Relaxed structures from a DFT study of the etch step *In + *OH + HBr(g) → *In-Br + H2O(g) (HBr turning OH into H2O, with its Br going to In) on amorphous InGaZnO4 with 6.9 OH per nm²

They can include metastable forms and reference structures, such as a clean host or a free molecule. Learned potentials proposed many of the starting structures, and made any amorphous part.

A slab (BrGa12H15In12O55Zn12), relaxed in r2SCAN+rVV10 with the first 49 atoms held:
107
Lattice="10.829 0 0 0.3179 10.7511 0 0 0 27.5" pbc="T T F"
H 6.159 1.301 6.038
H 9.985 6.903 6
O 6.706 1.677 6.732
H 1.831 8.44 6.737
O 10.09 6.826 6.95
O 8.868 9.608 7.05
H 6.772 5.285 7.134
O 2.513 8.651 7.381
H 3.297 10.146 7.561
Zn 3.717 7.121 7.902
Zn 6.086 3.032 8.03
O 6.423 4.947 7.963
O 2.601 5.678 8.016
In 7.698 0.346 8.124
Zn 0.766 6.134 8.088
Ga 9.493 8.29 8.071
O 3.888 10.652 8.162
O 5.386 7.717 8.442
O 4.489 2.702 9.114
O 0.259 7.92 9.051
O 1.716 3.176 9.243
Zn 1.709 9.127 9.236
Ga 4.83 9.322 9.173
O 7.258 2.042 9.269
In 2.622 1.39 9.402
H 9.552 5.044 9.396
O 10.501 5.272 9.447
O 6.345 10.305 9.376
O 8.415 7.617 9.45
In 3.377 4.463 9.578
In 6.727 6.307 9.645
O 9.246 10.389 9.787
O 0.994 0.127 9.881
O 3.435 8.629 10.243
In 5.629 1.426 10.6
O 8.09 4.944 10.619
O 4.987 5.459 10.582
Ga 10.218 0.599 10.681
O 9.913 2.411 10.734
Zn 8.079 2.971 10.749
In 10.23 7.105 10.838
In 7.68 9.351 10.783
In 0.573 3.853 10.89
O 3.678 0.929 11.12
O 2.184 5.177 11.183
Zn 4.381 7.154 11.381
O 6.287 7.765 11.385
O 6.467 2.804 11.964
Zn 2.419 8.977 11.968
O 0.564 8.505 11.881
O 6.587 0.078 11.97
O 1.535 2.365 12.124
O 10.4 5.537 12.215
Zn 5.674 4.575 12.289
Ga 8.676 4.981 12.434
O 8.767 8.319 12.438
O 9.96 0.341 12.52
Ga 2.89 1.191 12.862
O 3.3 7.32 12.902
Ga 7.117 7.548 13.089
Ga 10.276 9.335 13.082
O 8.911 3.3 13.191
O 7.181 5.718 13.213
In 2.31 5.438 13.273
O 3.041 10.109 13.327
In 10.745 2.167 13.444
In 6.521 1.253 13.599
O 4.253 4.602 13.649
O 4.439 1.652 13.881
O 5.992 8.494 14.18
Zn 4.088 8.611 14.162
O 1.628 1.341 14.453
O 0.973 4.067 14.554
Ga 4.725 3.245 14.763
O 1.283 6.607 14.783
O 10.796 9.632 14.826
O 6.59 2.937 15.007
Ga 8.386 3.349 14.99
O 7.41 0.038 15.068
H 1.821 7.294 15.238
Zn 1.88 10.305 15.19
O 9.725 2.112 15.439
O 8.361 7.916 15.43
O 9.1 4.93 15.535
Ga 7.012 9.175 15.567
Zn 9.21 0.312 15.733
Ga 0.168 5.373 15.7
O 2.857 8.675 15.705
In 1.526 2.579 16.086
Zn 10.263 8.423 16.23
O 3.628 3.169 16.279
Ga 8.452 6.39 16.486
H 3.274 8.642 16.573
H 3.774 3.909 16.893
O 10.286 6.675 16.923
O 1.405 0.706 17.014
O 6.062 9.038 17.105
O 0.904 4.299 17.234
O 9.943 10.038 17.347
H 0.635 0.466 17.547
O 7.08 6.067 17.571
H 5.928 9.875 17.558
H 6.573 6.881 17.695
H 2.133 5.272 17.783
H 0.279 4.266 17.968
Br 3.396 5.983 18.088
H 9.295 9.963 18.053

A slab (BrGa12H13In12O54Zn12), relaxed in r2SCAN+rVV10 with the first 49 atoms held:
104
Lattice="10.829 0 0 0.3179 10.7511 0 0 0 27.5" pbc="T T F"
H 6.159 1.301 6.038
H 9.985 6.903 6
O 6.706 1.677 6.732
H 1.831 8.44 6.737
O 10.09 6.826 6.95
O 8.868 9.608 7.05
H 6.772 5.285 7.134
O 2.513 8.651 7.381
H 3.297 10.146 7.561
Zn 3.717 7.121 7.902
Zn 6.086 3.032 8.03
O 6.423 4.947 7.963
O 2.601 5.678 8.016
In 7.698 0.346 8.124
Zn 0.766 6.134 8.088
Ga 9.493 8.29 8.071
O 3.888 10.652 8.162
O 5.386 7.717 8.442
O 4.489 2.702 9.114
O 0.259 7.92 9.051
O 1.716 3.176 9.243
Zn 1.709 9.127 9.236
Ga 4.83 9.322 9.173
O 7.258 2.042 9.269
In 2.622 1.39 9.402
H 9.552 5.044 9.396
O 10.501 5.272 9.447
O 6.345 10.305 9.376
O 8.415 7.617 9.45
In 3.377 4.463 9.578
In 6.727 6.307 9.645
O 9.246 10.389 9.787
O 0.994 0.127 9.881
O 3.435 8.629 10.243
In 5.629 1.426 10.6
O 8.09 4.944 10.619
O 4.987 5.459 10.582
Ga 10.218 0.599 10.681
O 9.913 2.411 10.734
Zn 8.079 2.971 10.749
In 10.23 7.105 10.838
In 7.68 9.351 10.783
In 0.573 3.853 10.89
O 3.678 0.929 11.12
O 2.184 5.177 11.183
Zn 4.381 7.154 11.381
O 6.287 7.765 11.385
O 6.467 2.804 11.964
Zn 2.419 8.977 11.968
O 0.568 8.502 11.892
O 6.579 0.081 11.963
O 1.535 2.363 12.182
O 10.407 5.535 12.213
Zn 5.69 4.592 12.27
Ga 8.682 4.978 12.436
O 8.778 8.327 12.398
O 9.995 0.346 12.524
Ga 2.898 1.219 12.855
O 3.278 7.335 12.897
Ga 7.152 7.558 13.138
Ga 10.258 9.341 13.072
O 8.912 3.281 13.159
O 7.177 5.716 13.199
In 2.278 5.45 13.269
O 3.002 10.144 13.32
In 10.75 2.164 13.503
In 6.498 1.261 13.585
O 4.25 4.646 13.617
O 4.411 1.693 13.891
Zn 4.075 8.608 14.147
O 5.953 8.566 14.131
O 0.978 4.08 14.533
O 1.595 1.336 14.603
Ga 4.751 3.306 14.73
O 1.242 6.633 14.78
O 10.763 9.633 14.83
O 7.398 0.059 15.029
O 6.581 2.948 14.989
Ga 8.371 3.334 14.953
Zn 1.837 10.231 15.022
O 8.267 7.834 15.152
H 1.786 7.297 15.253
O 9.68 2.104 15.436
O 9.096 4.922 15.432
Ga 7.03 9.19 15.502
Ga 10.975 5.384 15.712
O 2.855 8.694 15.707
Zn 9.157 0.356 15.844
In 1.621 2.701 16.13
Zn 10.168 8.403 16.164
O 3.706 3.313 16.277
Ga 8.355 6.364 16.314
H 3.247 8.793 16.581
H 3.863 4.046 16.882
O 10.141 6.684 16.872
O 0.976 4.426 17.162
O 6.311 8.999 17.157
O 6.888 6.043 17.273
O 9.518 9.864 17.296
H 6.479 6.887 17.511
H 6.016 9.823 17.554
Br 1.449 0.762 17.802
H 8.719 9.713 17.811
H 0.518 4.446 18.008

A slab (BrGa12H13In12O54Zn12), relaxed in r2SCAN+rVV10 with the first 49 atoms held:
104
Lattice="10.829 0 0 0.3179 10.7511 0 0 0 27.5" pbc="T T F"
H 6.16 1.3 6.04
H 9.98 6.9 6
O 6.71 1.68 6.73
H 1.83 8.44 6.74
O 10.09 6.83 6.95
O 8.87 9.61 7.05
H 6.77 5.29 7.13
O 2.51 8.65 7.38
H 3.3 10.15 7.56
Zn 3.72 7.12 7.9
Zn 6.09 3.03 8.03
O 6.42 4.95 7.96
O 2.6 5.68 8.02
In 7.7 0.35 8.12
Zn 0.77 6.13 8.09
Ga 9.49 8.29 8.07
O 3.89 10.65 8.16
O 5.39 7.72 8.44
O 0.26 7.92 9.05
O 4.49 2.7 9.11
O 1.72 3.18 9.24
Zn 1.71 9.13 9.24
Ga 4.83 9.32 9.17
O 7.26 2.04 9.27
In 2.62 1.39 9.4
H 9.55 5.04 9.4
O 10.5 5.27 9.45
O 8.42 7.62 9.45
O 6.35 10.31 9.38
In 3.38 4.46 9.58
In 6.73 6.31 9.65
O 9.25 10.39 9.79
O 0.99 0.13 9.88
O 3.44 8.63 10.24
In 5.63 1.43 10.6
O 8.09 4.94 10.62
O 4.99 5.46 10.58
Ga 10.22 0.6 10.68
O 9.91 2.41 10.73
Zn 8.08 2.97 10.75
In 10.23 7.1 10.84
In 7.68 9.35 10.78
In 0.57 3.85 10.89
O 3.68 0.93 11.12
O 2.18 5.18 11.18
Zn 4.38 7.15 11.38
O 6.29 7.77 11.38
O 6.47 2.8 11.96
Zn 2.42 8.98 11.97
O 0.57 8.5 11.891
O 6.583 0.081 11.964
O 1.535 2.363 12.183
O 10.408 5.532 12.216
Zn 5.693 4.588 12.268
Ga 8.683 4.976 12.438
O 8.78 8.324 12.4
O 9.999 0.348 12.525
Ga 2.898 1.219 12.855
O 3.279 7.335 12.896
Ga 7.151 7.559 13.129
Ga 10.261 9.342 13.069
O 8.914 3.28 13.158
O 7.178 5.717 13.197
In 2.276 5.451 13.267
O 3.003 10.145 13.321
In 10.753 2.166 13.508
In 6.496 1.253 13.59
O 4.25 4.646 13.611
O 4.411 1.694 13.89
Zn 4.077 8.606 14.149
O 5.956 8.564 14.119
O 0.979 4.078 14.534
O 1.594 1.333 14.608
Ga 4.752 3.308 14.725
O 1.242 6.631 14.783
O 10.761 9.632 14.829
O 7.385 0.055 15.048
O 6.581 2.947 14.984
Ga 8.371 3.334 14.953
Zn 1.84 10.229 15.026
O 8.265 7.842 15.177
H 1.789 7.291 15.259
O 9.677 2.104 15.436
O 9.093 4.924 15.433
Ga 7.01 9.185 15.51
Ga 10.974 5.381 15.714
O 2.86 8.693 15.709
Zn 9.157 0.35 15.828
In 1.63 2.701 16.133
Zn 10.168 8.394 16.159
O 3.712 3.321 16.274
Ga 8.354 6.362 16.324
H 3.28 8.803 16.569
H 3.87 4.055 16.878
O 10.142 6.679 16.878
O 6.163 8.977 17.101
O 0.977 4.424 17.162
O 6.888 6.042 17.286
O 9.564 9.871 17.289
H 6.46 6.885 17.493
H 6.002 9.801 17.569
Br 1.488 0.775 17.818
H 8.849 9.764 17.919
H 0.523 4.445 18.009

A slab (BrGa12H13In12O54Zn12), relaxed in r2SCAN+rVV10 with the first 49 atoms held:
104
Lattice="10.829 0 0 0.3179 10.7511 0 0 0 27.5" pbc="T T F"
H 6.159 1.301 6.038
H 9.985 6.903 6
O 6.706 1.677 6.732
H 1.831 8.44 6.737
O 10.09 6.826 6.95
O 8.868 9.608 7.05
H 6.772 5.285 7.134
O 2.513 8.651 7.381
H 3.297 10.146 7.561
Zn 3.717 7.121 7.902
Zn 6.086 3.032 8.03
O 6.423 4.947 7.963
O 2.601 5.678 8.016
In 7.698 0.346 8.124
Zn 0.766 6.134 8.088
Ga 9.493 8.29 8.071
O 3.888 10.652 8.162
O 5.386 7.717 8.442
O 4.489 2.702 9.114
O 0.259 7.92 9.051
O 1.716 3.176 9.243
Zn 1.709 9.127 9.236
Ga 4.83 9.322 9.173
O 7.258 2.042 9.269
In 2.622 1.39 9.402
H 9.552 5.044 9.396
O 10.501 5.272 9.447
O 6.345 10.305 9.376
O 8.415 7.617 9.45
In 3.377 4.463 9.578
In 6.727 6.307 9.645
O 9.246 10.389 9.787
O 0.994 0.127 9.881
O 3.435 8.629 10.243
In 5.629 1.426 10.6
O 8.09 4.944 10.619
O 4.987 5.459 10.582
Ga 10.218 0.599 10.681
O 9.913 2.411 10.734
Zn 8.079 2.971 10.749
In 10.23 7.105 10.838
In 7.68 9.351 10.783
In 0.573 3.853 10.89
O 3.678 0.929 11.12
O 2.184 5.177 11.183
Zn 4.381 7.154 11.381
O 6.287 7.765 11.385
O 6.467 2.804 11.964
Zn 2.419 8.977 11.968
O 0.567 8.507 11.883
O 6.584 0.084 11.962
O 1.536 2.365 12.197
O 10.408 5.537 12.214
Zn 5.687 4.589 12.277
Ga 8.682 4.982 12.435
O 8.778 8.322 12.399
O 9.991 0.352 12.523
Ga 2.9 1.219 12.851
O 3.276 7.335 12.897
Ga 7.147 7.562 13.132
Ga 10.255 9.343 13.062
O 8.912 3.289 13.164
O 7.179 5.721 13.203
In 2.276 5.45 13.274
O 2.995 10.15 13.315
In 10.747 2.167 13.512
In 6.495 1.253 13.593
O 4.245 4.64 13.624
O 4.409 1.688 13.887
O 5.954 8.565 14.116
Zn 4.075 8.605 14.153
O 0.966 4.088 14.54
O 1.58 1.33 14.636
Ga 4.739 3.297 14.738
O 1.252 6.639 14.796
O 10.764 9.63 14.816
O 7.394 0.038 15.031
O 6.574 2.946 14.988
Ga 8.363 3.348 14.956
Zn 1.839 10.217 15.009
O 8.267 7.864 15.196
H 1.8 7.29 15.282
O 9.67 2.113 15.439
O 9.088 4.932 15.452
Ga 6.984 9.19 15.526
Ga 10.969 5.398 15.721
O 2.883 8.721 15.726
Zn 9.153 0.356 15.816
In 1.583 2.706 16.145
Zn 10.14 8.413 16.15
O 3.681 3.287 16.278
Ga 8.346 6.377 16.337
H 3.369 8.869 16.546
H 3.864 3.986 16.915
O 10.139 6.699 16.881
O 5.966 8.953 17.007
O 0.971 4.442 17.173
O 6.866 6.059 17.274
O 9.379 9.857 17.272
H 6.397 6.9 17.39
H 6.242 9.513 17.739
Br 1.296 0.829 17.893
H 0.505 4.459 18.014
H 9.906 10.109 18.037
